Relaxed structures from a DFT study of the reaction Cl* + H* → HCl(g) (recombinative desorption) at the two atoms of one dimer (Si-Cl and Si-H) on otherwise clean Si0.25Ge0.75(001)-2×1

They can include metastable forms and reference structures, such as a clean host or a free molecule. Learned potentials proposed many of the starting structures, and made any amorphous part.

A slab (ClGe83H33Si29), relaxed in r2SCAN+rVV10 with the first 64 atoms held:
146
Lattice="15.8444 0 0 0 15.8444 0 0 0 25" pbc="T T F"
H 1.981 0.81 6
H 5.942 0.81 6
H 9.903 0.81 6
H 13.864 0.81 6
H 1.981 3.152 6
H 5.942 3.152 6
H 9.903 3.152 6
H 13.864 3.152 6
H 1.981 4.771 6
H 5.942 4.809 6.032
H 9.903 4.771 6
H 13.864 4.771 6
H 1.981 7.113 6
H 5.942 7.075 6.032
H 9.903 7.113 6
H 13.864 7.113 6
H 1.981 8.732 6
H 5.942 8.732 6
H 9.903 8.732 6
H 13.864 8.77 6.032
H 13.864 11.036 6.032
H 1.981 11.074 6
H 5.942 11.074 6
H 9.903 11.074 6
H 1.981 12.731 6.032
H 5.942 12.731 6.032
H 9.903 12.693 6
H 13.864 12.693 6
H 1.981 14.997 6.032
H 5.942 14.997 6.032
H 9.903 15.035 6
H 13.864 15.035 6
Ge 1.981 1.981 7
Ge 5.942 1.981 7
Ge 9.903 1.981 7
Ge 13.864 1.981 7
Ge 1.981 5.942 7
Si 5.942 5.942 7
Ge 9.903 5.942 7
Ge 13.864 5.942 7
Ge 1.981 9.903 7
Ge 5.942 9.903 7
Ge 9.903 9.903 7
Si 13.864 9.903 7
Si 1.981 13.864 7
Si 5.942 13.864 7
Ge 9.903 13.864 7
Ge 13.864 13.864 7
Ge 0 1.981 8.401
Ge 3.961 1.981 8.401
Si 7.922 1.981 8.401
Ge 11.883 1.981 8.401
Ge 0 5.942 8.401
Si 3.961 5.942 8.401
Ge 7.922 5.942 8.401
Ge 11.883 5.942 8.401
Ge 0 9.903 8.401
Ge 3.961 9.903 8.401
Ge 7.922 9.903 8.401
Si 11.883 9.903 8.401
Ge 0 13.864 8.401
Ge 3.961 13.864 8.401
Si 7.922 13.864 8.401
Ge 11.883 13.864 8.401
Si 7.868 0.002 9.724
Si 11.936 11.858 9.741
Ge 3.942 -0.001 9.824
Ge 11.916 0.002 9.834
Si 15.786 0.003 9.793
Ge 7.909 3.933 9.785
Ge 4.034 3.988 9.776
Ge 11.957 3.965 9.818
Ge 15.822 3.959 9.817
Ge 3.946 7.892 9.796
Ge 7.875 7.92 9.811
Ge 11.915 7.948 9.784
Ge 15.823 7.922 9.827
Si 0 11.882 9.77
Ge 3.973 11.884 9.818
Ge 7.913 11.91 9.786
Ge 2.027 3.966 11.105
Ge 9.926 3.971 11.115
Si 1.967 7.953 11.128
Ge 9.896 7.962 11.127
Si 1.951 11.85 11.072
Ge 9.966 11.881 11.094
Si 1.905 15.821 11.075
Ge 9.822 15.807 11.1
Ge 13.888 11.884 11.201
Si 13.88 0.033 11.258
Ge 13.896 3.944 11.348
Ge 5.975 3.954 11.299
Ge 5.909 7.914 11.286
Ge 13.852 7.921 11.304
Ge 5.961 11.9 11.286
Ge 5.955 15.837 11.255
Si 1.984 9.922 12.403
Ge 1.986 13.833 12.415
Ge 1.979 1.932 12.451
Ge 9.89 1.976 12.492
Ge 1.98 5.974 12.488
Ge 9.97 5.956 12.49
Si 9.947 9.926 12.45
Si 9.883 13.839 12.46
Si 13.865 1.936 12.703
Ge 5.927 9.905 12.722
Ge 13.849 9.934 12.728
Ge 13.864 13.893 12.657
Ge 5.906 1.963 12.756
Ge 5.942 5.941 12.757
Ge 13.89 5.952 12.805
Ge 5.961 13.874 12.767
Ge 0.05 1.876 14.029
Si 3.837 2.068 14.024
Ge 0.134 9.794 13.976
Ge 8.055 9.902 13.981
Ge 11.743 9.969 14.03
Ge 3.816 10.052 13.999
Ge 11.771 13.744 13.982
Si 3.851 13.753 13.986
Ge 0.074 14.014 14.04
Si 8.066 13.959 14.011
Ge 7.989 1.821 14.107
Ge 11.838 2.109 14.05
Ge 3.879 5.774 14.116
Ge 11.794 5.89 14.119
Ge 8.043 5.982 14.053
Si 0.125 6.104 14.052
Ge 10.878 0.002 14.804
Ge 0.96 3.994 14.829
Ge 2.938 7.906 14.828
Ge 1.011 11.922 14.836
Si 8.994 11.952 14.762
Ge 2.984 15.832 14.792
Ge 8.975 3.896 14.942
Si 11.194 7.948 15.22
Si 8.792 7.959 15.218
Si 0.633 7.935 15.486
Si 8.573 15.758 15.506
Ge 3.402 11.946 15.618
Ge 11.267 11.886 15.606
Ge 0.61 0.024 15.661
Ge 3.341 3.862 15.652
Ge 11.375 3.964 15.697
H 11.626 8 16.647
Cl 8.028 8.013 17.152

A slab (Ge83H32Si29), relaxed in r2SCAN+rVV10 with the first 64 atoms held:
144
Lattice="15.8444 0 0 0 15.8444 0 0 0 25" pbc="T T F"
H 1.981 0.81 6
H 5.942 0.81 6
H 9.903 0.81 6
H 13.864 0.81 6
H 1.981 3.152 6
H 5.942 3.152 6
H 9.903 3.152 6
H 13.864 3.152 6
H 1.981 4.771 6
H 5.942 4.809 6.032
H 9.903 4.771 6
H 13.864 4.771 6
H 1.981 7.113 6
H 5.942 7.075 6.032
H 9.903 7.113 6
H 13.864 7.113 6
H 1.981 8.732 6
H 5.942 8.732 6
H 9.903 8.732 6
H 13.864 8.77 6.032
H 13.864 11.036 6.032
H 1.981 11.074 6
H 5.942 11.074 6
H 9.903 11.074 6
H 1.981 12.731 6.032
H 5.942 12.731 6.032
H 9.903 12.693 6
H 13.864 12.693 6
H 1.981 14.997 6.032
H 5.942 14.997 6.032
H 9.903 15.035 6
H 13.864 15.035 6
Ge 1.981 1.981 7
Ge 5.942 1.981 7
Ge 9.903 1.981 7
Ge 13.864 1.981 7
Ge 1.981 5.942 7
Si 5.942 5.942 7
Ge 9.903 5.942 7
Ge 13.864 5.942 7
Ge 1.981 9.903 7
Ge 5.942 9.903 7
Ge 9.903 9.903 7
Si 13.864 9.903 7
Si 1.981 13.864 7
Si 5.942 13.864 7
Ge 9.903 13.864 7
Ge 13.864 13.864 7
Ge 0 1.981 8.401
Ge 3.961 1.981 8.401
Si 7.922 1.981 8.401
Ge 11.883 1.981 8.401
Ge 0 5.942 8.401
Si 3.961 5.942 8.401
Ge 7.922 5.942 8.401
Ge 11.883 5.942 8.401
Ge 0 9.903 8.401
Ge 3.961 9.903 8.401
Ge 7.922 9.903 8.401
Si 11.883 9.903 8.401
Ge 0 13.864 8.401
Ge 3.961 13.864 8.401
Si 7.922 13.864 8.401
Ge 11.883 13.864 8.401
Si 7.899 0.004 9.714
Si 11.919 11.861 9.731
Ge 3.976 0.002 9.813
Si 15.818 0.002 9.797
Ge 7.854 3.931 9.786
Ge 3.984 3.994 9.789
Ge 11.898 3.955 9.815
Ge 15.773 3.961 9.806
Ge 0.013 7.924 9.831
Ge 3.988 7.894 9.798
Ge 7.916 7.919 9.821
Ge 11.926 7.947 9.798
Ge 3.942 11.882 9.82
Ge 7.896 11.912 9.786
Si 15.822 11.883 9.773
Ge 11.959 15.843 9.829
Ge 9.861 3.937 11.115
Ge 1.949 3.983 11.107
Si 2.016 7.963 11.127
Si 1.919 11.854 11.087
Ge 9.95 11.873 11.084
Si 1.955 15.833 11.066
Ge 9.868 15.792 11.075
Ge 5.995 0.013 11.237
Ge 9.928 7.948 11.179
Ge 13.855 11.898 11.199
Si 13.924 0.016 11.269
Ge 13.837 3.923 11.326
Ge 5.919 3.97 11.318
Ge 5.958 7.907 11.297
Ge 13.883 7.931 11.302
Ge 5.93 11.897 11.278
Ge 1.977 1.946 12.442
Si 1.981 9.92 12.418
Si 9.933 13.837 12.431
Ge 1.981 13.852 12.415
Ge 9.874 1.934 12.491
Ge 9.886 5.91 12.519
Ge 1.977 5.994 12.494
Si 9.953 9.941 12.482
Si 13.869 1.928 12.697
Ge 5.936 9.913 12.724
Ge 13.864 9.943 12.723
Ge 5.932 13.887 12.727
Ge 13.831 13.888 12.688
Ge 5.906 1.965 12.755
Ge 5.974 5.949 12.8
Ge 13.932 5.935 12.763
Si 8.045 13.901 13.944
Si 3.826 1.845 14.009
Ge 11.829 1.828 14.024
Ge 0.048 2.092 14.026
Ge 3.829 9.819 14.005
Ge 8.048 9.945 14.016
Ge 0.132 9.976 14.001
Ge 11.774 10.058 14.049
Ge 0.07 13.713 14.031
Ge 11.723 13.896 14.011
Si 3.851 14.039 13.992
Ge 7.973 2.077 14.138
Si 0.121 5.833 14.082
Ge 11.851 5.974 14.086
Ge 3.88 6.074 14.108
Ge 8.05 5.843 14.155
Si 0.989 7.88 14.745
Si 9.011 0.033 14.751
Ge 2.972 3.934 14.831
Ge 2.984 11.964 14.8
Si 9.066 11.969 14.778
Ge 0.981 15.829 14.828
Ge 10.902 3.902 14.91
Si 11.058 8 15.036
Si 8.785 7.936 15.092
Ge 3.382 0.009 15.589
Ge 0.585 3.967 15.632
Ge 0.619 11.851 15.65
Ge 11.33 11.981 15.604
Ge 11.282 15.794 15.606
Ge 3.263 7.973 15.652
Ge 8.516 3.942 15.757

A slab (ClGe83H33Si29), relaxed in r2SCAN+rVV10 with the first 64 atoms held:
146
Lattice="15.8444 0 0 0 15.8444 0 0 0 25" pbc="T T F"
H 1.981 0.81 6
H 5.942 0.81 6
H 9.903 0.81 6
H 13.864 0.81 6
H 1.981 3.152 6
H 5.942 3.152 6
H 9.903 3.152 6
H 13.864 3.152 6
H 1.981 4.771 6
H 5.942 4.809 6.032
H 9.903 4.771 6
H 13.864 4.771 6
H 1.981 7.113 6
H 5.942 7.075 6.032
H 9.903 7.113 6
H 13.864 7.113 6
H 1.981 8.732 6
H 5.942 8.732 6
H 9.903 8.732 6
H 13.864 8.77 6.032
H 13.864 11.036 6.032
H 1.981 11.074 6
H 5.942 11.074 6
H 9.903 11.074 6
H 1.981 12.731 6.032
H 5.942 12.731 6.032
H 9.903 12.693 6
H 13.864 12.693 6
H 1.981 14.997 6.032
H 5.942 14.997 6.032
H 9.903 15.035 6
H 13.864 15.035 6
Ge 1.981 1.981 7
Ge 5.942 1.981 7
Ge 9.903 1.981 7
Ge 13.864 1.981 7
Ge 1.981 5.942 7
Si 5.942 5.942 7
Ge 9.903 5.942 7
Ge 13.864 5.942 7
Ge 1.981 9.903 7
Ge 5.942 9.903 7
Ge 9.903 9.903 7
Si 13.864 9.903 7
Si 1.981 13.864 7
Si 5.942 13.864 7
Ge 9.903 13.864 7
Ge 13.864 13.864 7
Ge 0 1.981 8.401
Ge 3.961 1.981 8.401
Si 7.922 1.981 8.401
Ge 11.883 1.981 8.401
Ge 0 5.942 8.401
Si 3.961 5.942 8.401
Ge 7.922 5.942 8.401
Ge 11.883 5.942 8.401
Ge 0 9.903 8.401
Ge 3.961 9.903 8.401
Ge 7.922 9.903 8.401
Si 11.883 9.903 8.401
Ge 0 13.864 8.401
Ge 3.961 13.864 8.401
Si 7.922 13.864 8.401
Ge 11.883 13.864 8.401
Si 7.906 0.003 9.717
Si 11.904 11.858 9.741
Ge 3.989 0.001 9.818
Ge 11.97 0.002 9.824
Si 15.828 0.004 9.795
Ge 7.853 3.934 9.791
Ge 3.981 3.994 9.787
Ge 11.894 3.958 9.822
Ge 15.769 3.961 9.808
Ge 0.025 7.922 9.827
Ge 3.992 7.894 9.798
Ge 7.904 7.919 9.811
Ge 11.944 7.945 9.781
Ge 3.945 11.881 9.821
Ge 7.884 11.911 9.792
Si 15.821 11.882 9.776
Ge 9.857 3.947 11.132
Ge 1.947 3.982 11.107
Ge 9.938 7.947 11.126
Si 2.022 7.964 11.13
Si 1.92 11.853 11.085
Ge 9.933 11.874 11.102
Si 1.964 15.831 11.066
Ge 9.887 15.8 11.07
Ge 13.845 11.894 11.197
Ge 6.007 0 11.253
Si 13.932 0.027 11.261
Ge 13.833 3.925 11.331
Ge 5.912 3.969 11.314
Ge 5.956 7.917 11.3
Ge 13.895 7.918 11.287
Ge 5.92 11.897 11.295
Ge 1.977 1.945 12.443
Si 1.981 9.923 12.42
Ge 1.987 13.849 12.414
Si 9.879 13.852 12.441
Ge 9.873 1.931 12.499
Ge 9.882 5.943 12.499
Ge 1.975 5.992 12.496
Si 9.888 9.911 12.453
Si 13.866 1.929 12.704
Ge 5.96 9.911 12.742
Ge 13.882 9.927 12.703
Ge 13.862 13.894 12.67
Ge 5.905 1.967 12.753
Ge 5.972 5.949 12.786
Ge 13.921 5.938 12.769
Ge 5.962 13.881 12.76
Si 3.826 1.846 14.008
Ge 11.824 1.836 14.035
Ge 0.048 2.094 14.029
Ge 3.837 9.819 13.999
Ge 11.767 9.861 13.985
Ge 0.135 9.969 14.008
Ge 8.076 9.991 14.023
Ge 0.084 13.714 14.036
Si 8.072 13.782 13.98
Si 3.859 14.032 13.988
Ge 11.756 14.038 13.984
Ge 7.969 2.071 14.138
Si 0.116 5.834 14.084
Ge 8.054 5.885 14.123
Ge 11.819 6 14.064
Ge 3.884 6.075 14.106
Si 1 7.874 14.746
Ge 2.974 3.936 14.833
Ge 2.987 11.959 14.799
Ge 10.812 11.952 14.81
Ge 0.987 15.834 14.83
Si 8.916 15.835 14.77
Ge 10.881 3.916 14.89
Si 8.656 7.959 15.207
Si 11.064 7.947 15.252
Si 8.522 11.939 15.45
Ge 3.387 0.005 15.583
Ge 0.583 3.969 15.634
Ge 11.215 15.84 15.643
Ge 8.511 3.969 15.73
Ge 3.273 7.976 15.651
Ge 0.617 11.849 15.654
H 11.573 7.987 16.652
Cl 7.971 8.01 17.172
